Relaxed structures: Fm-3m Ag(111) on Pnma NaMgF3(101)

15 cells of Ag(111) on 2 of NaMgF3(101), with [13-4] along [1-1-1]; the film is strained by +4.7% and +1.0% in the plane and −2.0% along its normal. The learned potential PET-MAD placed the film on the substrate, for up to three pairs of terminations. DFT then relaxed up to 6 Å on each side of the interface, with the rest of the substrate held and the rest of the film rigid, and the same atoms of each slab alone.

The interface (Ag75F120Mg40Na40), relaxed in r2SCAN+rVV10:
275
Lattice="7.5526 7.5747 0 -7.5526 7.5747 0 0 0 43.2" pbc="T T F"
Na 1.888 5.058 6.993
F -4.133 6.702 7.042
F 0.35 6.699 7.042
F 3.42 6.702 7.042
Na 1.888 12.633 6.993
F 0.35 14.274 7.042
F -3.451 3.557 7.06
F -0.331 3.554 7.06
Na -5.668 8.343 7.083
Na 1.885 8.343 7.083
F -3.451 11.132 7.06
F -0.331 11.129 7.06
Na -1.885 5.249 7.298
Na -1.893 9.385 7.285
Na 5.66 9.385 7.285
Na -1.885 12.824 7.298
F -1.89 7.38 8.412
F 5.663 7.38 8.412
F 0.371 1.409 8.598
F -4.152 8.986 8.597
F 0.371 8.984 8.598
F 3.401 8.986 8.597
F 1.886 3.784 8.776
F 1.886 11.359 8.776
Mg -3.747 7.085 8.944
Mg -0.033 7.084 8.945
Mg 3.806 7.085 8.944
Mg -0.033 14.659 8.945
Mg 0 3.311 8.978
Mg -3.779 10.889 8.977
Mg 0 10.886 8.978
Mg 3.774 10.889 8.977
F -1.89 2.838 9.272
F -3.376 5.206 9.333
F -0.409 5.203 9.329
F 4.177 5.206 9.333
F -1.89 10.413 9.272
F -0.409 12.778 9.329
F -5.666 6.854 9.392
F 1.887 6.854 9.392
Na -5.663 8.878 10.621
Na 1.89 8.878 10.621
Na 1.889 5.007 10.741
Na 1.889 12.581 10.741
F -3.403 7.51 10.85
F -0.38 7.507 10.85
F 4.15 7.51 10.85
F 7.173 7.507 10.85
F 0.379 2.99 10.892
F -4.158 10.566 10.892
F 0.379 10.565 10.892
F 3.394 10.566 10.892
Na -1.889 5.51 11.033
Na -1.889 13.084 11.033
Na -1.89 9.197 11.156
Na 5.663 9.197 11.156
F -1.888 3.65 12.291
F -1.888 11.224 12.291
F -4.157 5.314 12.404
F 0.381 5.314 12.404
F 3.395 5.314 12.404
F 0.381 12.889 12.404
F -5.664 7.685 12.532
F 1.888 7.685 12.532
Mg 0 3.42 12.777
Mg -3.776 7.207 12.777
Mg 0 7.207 12.777
Mg 3.776 7.207 12.777
Mg -3.776 10.994 12.777
Mg 0 10.995 12.777
Mg 3.776 10.995 12.777
Mg 0 14.782 12.777
F -1.888 6.729 13.023
F 5.664 6.729 13.023
F -0.381 1.526 13.151
F -3.396 9.1 13.151
F -0.381 9.1 13.151
F 4.157 9.1 13.151
F 1.888 3.19 13.263
F 1.888 10.765 13.263
Na 1.888 5.214 14.411
Na 1.888 12.789 14.411
Na -5.664 8.898 14.518
Na 1.888 8.898 14.518
F -3.396 3.854 14.657
F -0.381 3.854 14.657
F -4.157 6.895 14.683
F 0.381 6.895 14.683
F 3.395 6.895 14.683
F -3.396 11.429 14.657
F -0.381 11.429 14.657
F 0.381 14.47 14.683
Na -1.888 9.426 14.823
Na 5.664 9.426 14.823
Na -1.888 5.536 14.929
Na -1.888 13.11 14.929
F -1.888 7.559 16.077
F 5.664 7.559 16.077
F 0.381 1.649 16.189
F -4.157 9.224 16.189
F 0.381 9.224 16.189
F 3.395 9.224 16.189
F 1.888 4.021 16.317
F 1.888 11.595 16.317
Mg 0 3.542 16.563
Mg -3.776 7.33 16.563
Mg 0 7.33 16.563
Mg 3.776 7.33 16.563
Mg -3.776 11.117 16.563
Mg 0 11.117 16.563
Mg 3.776 11.117 16.563
Mg 0 14.904 16.563
F -1.888 3.064 16.808
F -1.888 10.639 16.808
F -3.396 5.435 16.936
F -0.381 5.435 16.936
F 4.157 5.435 16.936
F -0.381 13.01 16.936
F -5.664 7.1 17.049
F 1.888 7.1 17.049
Na -5.664 9.124 18.197
Na 1.888 9.124 18.197
Na 1.888 5.233 18.303
Na 1.888 12.808 18.303
F -3.396 7.764 18.443
F -0.381 7.764 18.443
F 4.157 7.764 18.443
F 7.172 7.764 18.443
F 0.381 3.23 18.468
F -4.157 10.805 18.468
F 0.381 10.805 18.468
F 3.395 10.805 18.468
Na -1.888 5.761 18.608
Na 5.664 5.761 18.608
Na -1.888 9.446 18.714
Na 5.664 9.446 18.714
F -1.888 3.902 19.857
F -1.886 11.478 19.858
F -4.164 5.562 19.984
F 0.388 5.562 19.981
F 3.388 5.562 19.98
F 0.39 13.137 19.981
F -5.663 7.96 20.124
F 1.889 7.956 20.126
Mg -0.004 3.663 20.354
Mg -3.779 7.459 20.357
Mg 0.003 7.457 20.358
Mg 3.774 7.456 20.358
Mg -3.772 11.239 20.354
Mg -0.001 11.238 20.353
Mg 3.781 11.238 20.354
Mg 0.005 15.033 20.358
F -1.888 6.97 20.626
F 5.666 6.97 20.628
F -0.399 1.773 20.745
F -3.376 9.348 20.745
F -0.397 9.347 20.745
F 4.173 9.346 20.747
F 1.888 3.426 20.853
F 1.89 11 20.852
Na 1.888 5.43 22.031
Na 1.892 13.004 22.042
F -3.399 4.112 22.24
F -0.379 4.12 22.237
Na -5.663 9.181 22.183
Na 1.897 9.178 22.18
F -3.399 11.7 22.234
F -0.364 11.695 22.236
F -4.156 7.139 22.27
F 0.383 7.132 22.271
F 3.39 7.135 22.272
F 0.392 14.716 22.27
Na -1.888 2.042 22.482
Na -1.884 9.627 22.482
Na -1.894 5.781 22.561
Na 5.676 5.777 22.563
F 0.231 1.888 23.785
F -1.887 7.763 23.819
F 5.67 7.751 23.807
F 0.25 9.447 23.788
F 3.541 9.445 23.798
F -4.005 9.465 23.779
F 1.89 4.119 23.929
F 1.896 11.662 23.931
Mg -3.774 3.785 24.129
Mg -0.004 3.797 24.126
Mg 3.787 3.799 24.125
Mg 0.04 7.538 24.14
Mg 3.74 7.532 24.143
Mg -7.51 7.551 24.139
Mg -3.809 7.556 24.137
Mg 0.009 11.362 24.124
F -1.873 10.991 24.445
F -1.894 3.412 24.462
F -3.48 5.676 24.532
F -0.351 5.673 24.533
F 4.129 5.672 24.544
F -0.272 13.25 24.542
F 1.887 7.385 24.689
F -5.657 7.461 24.669
Ag 5.16 5.807 27.043
Ag 0.693 3.241 27.131
Ag -2.337 3.258 27.074
Ag -3.855 5.774 27.076
Ag -0.819 5.797 27.066
Ag 2.177 5.778 27.056
Ag -5.38 8.317 27.077
Ag -2.357 8.314 27.081
Ag 6.688 8.336 27.117
Ag 0.652 8.367 27.125
Ag 3.694 8.378 27.149
Ag -0.881 10.818 27.105
Ag 2.156 10.851 27.076
Ag 0.618 13.344 27.069
Ag -3.895 10.806 27.152
Ag -3.867 4.068 29.334
Ag -0.85 4.079 29.344
Ag -5.39 6.578 29.326
Ag -2.352 6.582 29.337
Ag 0.671 6.601 29.339
Ag 3.675 6.6 29.34
Ag 0.653 11.647 29.344
Ag -0.867 14.162 29.338
Ag 0.674 1.529 29.368
Ag 2.168 4.09 29.373
Ag -3.877 9.093 29.366
Ag -0.872 9.121 29.373
Ag 2.163 9.134 29.379
Ag 5.207 9.14 29.385
Ag -2.364 11.66 29.353
Ag -0.852 2.35 31.624
Ag 2.17 2.35 31.624
Ag -2.362 4.875 31.624
Ag 0.659 4.875 31.624
Ag 3.68 4.875 31.624
Ag -6.894 7.399 31.624
Ag -3.873 7.399 31.624
Ag -0.852 7.399 31.624
Ag 2.169 7.399 31.624
Ag 5.191 7.399 31.624
Ag -2.362 9.924 31.624
Ag 0.659 9.924 31.624
Ag 3.68 9.924 31.624
Ag -0.852 12.449 31.624
Ag 2.169 12.449 31.624
Ag -2.363 3.156 33.914
Ag 0.658 3.156 33.914
Ag -3.874 5.681 33.914
Ag -0.853 5.681 33.914
Ag 2.168 5.681 33.914
Ag 5.189 5.681 33.914
Ag -5.384 8.206 33.914
Ag -2.363 8.206 33.914
Ag 0.658 8.206 33.914
Ag 3.679 8.206 33.914
Ag 6.7 8.206 33.914
Ag -3.874 10.731 33.914
Ag -0.853 10.731 33.914
Ag 2.168 10.731 33.914
Ag 0.658 13.256 33.914
Ag 0.654 1.438 36.209
Ag -3.878 3.962 36.209
Ag -0.857 3.962 36.209
Ag 2.164 3.962 36.209
Ag -5.388 6.487 36.209
Ag -2.367 6.487 36.209
Ag 0.654 6.487 36.209
Ag 3.675 6.487 36.209
Ag -3.878 9.012 36.209
Ag -0.857 9.012 36.209
Ag 2.164 9.012 36.209
Ag 5.185 9.012 36.209
Ag -2.367 11.537 36.209
Ag 0.654 11.537 36.209
Ag -0.857 14.062 36.209

The strained slab of Fm-3m Ag(111) alone (Ag75), relaxed in r2SCAN+rVV10:
75
Lattice="7.5526 7.5747 0 -7.5526 7.5747 0 0 0 22.4" pbc="T T F"
Ag -2.357 3.273 6.662
Ag 0.664 3.272 6.662
Ag -3.867 5.798 6.662
Ag -0.848 5.798 6.662
Ag 2.174 5.798 6.662
Ag 5.195 5.798 6.662
Ag -5.378 8.322 6.662
Ag -2.358 8.323 6.662
Ag 0.664 8.323 6.662
Ag 3.684 8.323 6.662
Ag 6.705 8.323 6.662
Ag -3.869 10.848 6.661
Ag -0.847 10.848 6.662
Ag 2.174 10.849 6.662
Ag 0.663 13.373 6.662
Ag 0.664 1.549 8.93
Ag -3.867 4.074 8.93
Ag -0.846 4.074 8.93
Ag 2.174 4.074 8.93
Ag -5.378 6.598 8.93
Ag -2.357 6.599 8.93
Ag 0.664 6.599 8.93
Ag 3.685 6.599 8.93
Ag -3.868 9.124 8.93
Ag -0.846 9.124 8.93
Ag 2.175 9.124 8.93
Ag 5.195 9.124 8.93
Ag -2.358 11.648 8.929
Ag 0.664 11.648 8.93
Ag -0.847 14.173 8.93
Ag -0.846 2.351 11.202
Ag 2.175 2.351 11.202
Ag -2.357 4.875 11.202
Ag 0.664 4.875 11.202
Ag 3.685 4.876 11.202
Ag -6.888 7.4 11.202
Ag -3.867 7.4 11.202
Ag -0.846 7.4 11.202
Ag 2.175 7.4 11.202
Ag 5.196 7.4 11.202
Ag -2.357 9.925 11.202
Ag 0.664 9.925 11.202
Ag 3.685 9.925 11.202
Ag -0.846 12.45 11.202
Ag 2.175 12.45 11.202
Ag -2.358 3.157 13.492
Ag 0.663 3.157 13.492
Ag -3.868 5.682 13.492
Ag -0.847 5.682 13.492
Ag 2.174 5.682 13.492
Ag 5.195 5.682 13.492
Ag -5.379 8.207 13.492
Ag -2.358 8.207 13.492
Ag 0.663 8.207 13.492
Ag 3.684 8.207 13.492
Ag 6.705 8.207 13.492
Ag -3.868 10.732 13.492
Ag -0.847 10.732 13.492
Ag 2.174 10.732 13.492
Ag 0.663 13.257 13.492
Ag 0.659 1.438 15.788
Ag -3.872 3.963 15.788
Ag -0.851 3.963 15.788
Ag 2.17 3.963 15.788
Ag -5.383 6.488 15.788
Ag -2.362 6.488 15.788
Ag 0.659 6.488 15.788
Ag 3.68 6.488 15.788
Ag -3.872 9.013 15.788
Ag -0.851 9.013 15.788
Ag 2.17 9.013 15.788
Ag 5.191 9.013 15.788
Ag -2.362 11.538 15.788
Ag 0.659 11.538 15.788
Ag -0.851 14.063 15.788

The interface (Ag75F120Mg40Na40), relaxed in r2SCAN+rVV10:
275
Lattice="7.5526 7.5747 0 -7.5526 7.5747 0 0 0 43.2" pbc="T T F"
F -1.891 3.257 6.866
F -1.891 10.832 6.866
F -4.04 5.092 7.072
F 0.256 5.093 7.067
F 3.512 5.092 7.072
F -5.666 7.318 7.119
F 1.887 7.318 7.119
F 0.256 12.667 7.067
Mg -0.072 3.244 7.452
Mg -3.805 6.947 7.5
Mg 0.026 6.947 7.501
Mg 3.748 6.947 7.5
Mg -3.707 10.818 7.454
Mg -0.072 10.819 7.452
Mg 3.846 10.818 7.454
Mg 0.026 14.521 7.501
F -1.889 6.737 7.62
F 5.663 6.737 7.62
F -0.199 1.306 7.732
F 1.887 3.022 7.669
F -3.584 8.879 7.732
F -0.199 8.88 7.732
F 3.969 8.879 7.732
F 1.887 10.596 7.669
Na 1.89 4.965 9.006
Na 1.89 12.54 9.006
Na -5.664 8.744 9.085
Na 1.889 8.744 9.085
F -3.389 3.595 9.327
F -0.391 3.594 9.325
F -3.389 11.17 9.327
F -0.391 11.169 9.325
F -4.154 6.644 9.373
F 0.372 6.638 9.373
F 3.399 6.644 9.373
Na -1.889 9.139 9.377
Na 5.664 9.139 9.377
F 0.372 14.213 9.373
Na -1.886 5.337 9.548
Na -1.886 12.911 9.548
F -1.889 7.333 10.741
F 5.664 7.333 10.741
F 0.399 1.403 10.851
F -4.179 8.979 10.854
F 0.399 8.978 10.851
F 3.374 8.979 10.854
F 1.888 3.776 10.96
F 1.888 11.35 10.96
Mg -0.004 3.29 11.242
Mg -3.771 10.866 11.242
Mg -0.004 10.865 11.242
Mg 3.781 10.866 11.242
Mg -3.781 7.091 11.251
Mg 0.005 7.09 11.251
Mg 3.772 7.091 11.251
Mg 0.005 14.665 11.251
F -1.888 2.791 11.477
F -1.888 10.366 11.477
F -3.392 5.189 11.612
F -0.39 5.187 11.61
F 4.161 5.189 11.612
F -0.39 12.762 11.61
F -5.665 6.846 11.749
F 1.888 6.846 11.749
Na -5.664 8.878 12.883
Na 1.888 8.879 12.883
Na 1.888 4.988 12.99
Na 1.888 12.563 12.99
F -3.396 7.519 13.13
F -0.381 7.519 13.13
F 4.157 7.519 13.13
F 7.172 7.519 13.13
F 0.381 2.985 13.155
F -4.157 10.56 13.155
F 0.381 10.56 13.155
F 3.395 10.56 13.155
Na -1.888 5.516 13.295
Na -1.888 13.091 13.295
Na -1.888 9.2 13.401
Na 5.664 9.2 13.401
F -1.888 3.65 14.549
F -1.888 11.224 14.549
F -4.157 5.314 14.662
F 0.381 5.314 14.662
F 3.395 5.314 14.662
F 0.381 12.889 14.662
F -5.664 7.685 14.79
F 1.888 7.685 14.79
Mg 0 3.42 15.035
Mg -3.776 7.207 15.035
Mg 0 7.207 15.035
Mg 3.776 7.207 15.035
Mg -3.776 10.994 15.035
Mg 0 10.995 15.035
Mg 3.776 10.995 15.035
Mg 0 14.782 15.035
F -1.888 6.729 15.281
F 5.664 6.729 15.281
F -0.381 1.526 15.409
F -3.396 9.1 15.409
F -0.381 9.1 15.409
F 4.157 9.1 15.409
F 1.888 3.19 15.521
F 1.888 10.765 15.521
Na 1.888 5.214 16.669
Na 1.888 12.789 16.669
Na -5.664 8.898 16.775
Na 1.888 8.898 16.775
F -3.396 3.854 16.915
F -0.381 3.854 16.915
F -4.157 6.895 16.94
F 0.381 6.895 16.94
F 3.395 6.895 16.94
F -3.396 11.429 16.915
F -0.381 11.429 16.915
F 0.381 14.47 16.94
Na -1.888 9.426 17.08
Na 5.664 9.426 17.08
Na -1.888 5.536 17.187
Na -1.888 13.11 17.187
F -1.888 7.559 18.334
F 5.664 7.559 18.334
F 0.381 1.649 18.447
F -4.157 9.224 18.447
F 0.381 9.224 18.447
F 3.395 9.224 18.447
F 1.888 4.021 18.575
F 1.888 11.595 18.575
Mg 0 3.542 18.82
Mg -3.776 7.33 18.82
Mg 0 7.33 18.82
Mg 3.776 7.33 18.82
Mg -3.776 11.117 18.82
Mg 0 11.117 18.82
Mg 3.776 11.117 18.82
Mg 0 14.904 18.82
F -1.888 3.064 19.066
F -1.888 10.639 19.066
F -3.396 5.435 19.194
F -0.381 5.435 19.194
F 4.157 5.435 19.194
F -0.381 13.01 19.194
F -5.664 7.1 19.306
F 1.888 7.1 19.306
Na -5.66 9.12 20.463
Na 1.884 9.122 20.462
Na 1.892 5.24 20.564
Na 1.884 12.815 20.565
F 0.374 3.231 20.744
F -3.415 7.77 20.706
F -0.364 7.77 20.704
F 4.143 7.761 20.715
F 7.186 7.76 20.716
F -4.147 10.814 20.744
F 0.373 10.818 20.748
F 3.402 10.809 20.747
Na -1.888 5.736 20.858
Na 5.664 5.746 20.867
Na -1.889 9.443 20.988
Na 5.664 9.436 20.989
F -1.886 3.891 22.198
F 0.394 5.547 22.248
F -1.889 11.479 22.217
F -4.174 5.548 22.252
F 3.387 5.545 22.256
F 0.391 13.121 22.262
F -5.661 7.915 22.364
F 1.883 7.918 22.362
Mg 0.026 3.658 22.645
Mg -3.778 7.443 22.628
Mg 0.001 7.444 22.626
Mg 3.764 7.44 22.64
Mg -3.805 11.235 22.649
Mg 0.009 15.013 22.642
Mg 0.028 11.238 22.656
Mg 3.752 11.236 22.651
F -1.89 6.986 22.78
F 5.664 6.991 22.822
F -0.37 1.761 23.019
F -3.4 9.341 22.994
F -0.375 9.343 22.993
F 4.146 9.337 23.017
F 1.889 3.375 23.147
F 1.888 10.956 23.168
Na 1.845 5.451 24.274
Na -5.684 8.985 24.349
Na 1.93 13.031 24.279
Na 1.903 8.976 24.36
Na -1.891 2.381 24.549
F -3.417 4.093 24.534
F -0.322 4.084 24.54
Na -1.868 5.715 24.534
Na 5.646 5.685 24.545
Na -1.886 9.923 24.518
F -4.072 7.148 24.558
F 0.283 7.143 24.551
F 3.389 7.131 24.55
F -3.438 11.636 24.559
F -0.368 11.643 24.559
F 0.386 14.71 24.559
Ag 0.905 4.302 27.2
Ag 3.955 4.298 27.152
Ag -6.652 6.867 27.165
Ag -3.62 6.874 27.151
Ag -0.542 6.879 27.19
Ag 2.478 6.864 27.192
Ag -0.559 11.871 27.177
Ag 2.457 11.876 27.242
Ag -0.573 1.799 27.294
Ag -2.102 4.317 27.279
Ag 5.463 6.893 27.307
Ag -5.115 9.403 27.315
Ag 0.942 9.39 27.295
Ag 3.949 9.378 27.27
Ag -2.09 9.35 27.36
Ag 2.454 5.128 29.448
Ag -2.093 2.605 29.526
Ag 0.924 2.624 29.529
Ag -3.612 5.148 29.49
Ag -0.561 5.139 29.484
Ag -5.111 7.634 29.482
Ag -2.094 7.61 29.501
Ag 0.94 7.639 29.497
Ag 3.934 7.649 29.526
Ag 7.002 7.646 29.524
Ag -3.605 10.199 29.533
Ag -0.563 10.194 29.53
Ag 2.452 10.191 29.527
Ag -2.091 12.681 29.463
Ag 0.919 12.715 29.463
Ag -0.577 3.407 31.773
Ag 2.444 3.407 31.773
Ag -5.109 5.932 31.773
Ag -2.088 5.932 31.773
Ag 0.933 5.932 31.773
Ag 3.954 5.932 31.773
Ag -6.619 8.457 31.773
Ag -3.598 8.457 31.773
Ag -0.577 8.457 31.773
Ag 2.444 8.457 31.773
Ag 5.465 8.457 31.773
Ag -2.088 10.982 31.773
Ag 0.933 10.982 31.773
Ag 3.954 10.982 31.773
Ag -0.577 13.507 31.773
Ag -0.578 1.689 34.063
Ag -2.089 4.214 34.063
Ag 0.932 4.214 34.063
Ag 3.953 4.214 34.063
Ag -6.62 6.738 34.063
Ag -3.599 6.738 34.063
Ag -0.578 6.739 34.063
Ag 2.443 6.739 34.063
Ag 5.464 6.738 34.063
Ag -5.11 9.263 34.063
Ag -2.089 9.263 34.063
Ag 0.932 9.263 34.063
Ag 3.953 9.263 34.063
Ag -0.578 11.788 34.063
Ag 2.443 11.788 34.063
Ag -2.093 2.495 36.359
Ag 0.928 2.495 36.359
Ag -3.603 5.02 36.359
Ag -0.582 5.02 36.359
Ag 2.439 5.02 36.359
Ag -5.114 7.545 36.359
Ag -2.093 7.545 36.359
Ag 0.928 7.545 36.359
Ag 3.949 7.545 36.359
Ag 6.97 7.545 36.359
Ag -3.603 10.07 36.359
Ag -0.582 10.07 36.359
Ag 2.439 10.07 36.359
Ag -2.093 12.595 36.359
Ag 0.928 12.595 36.359
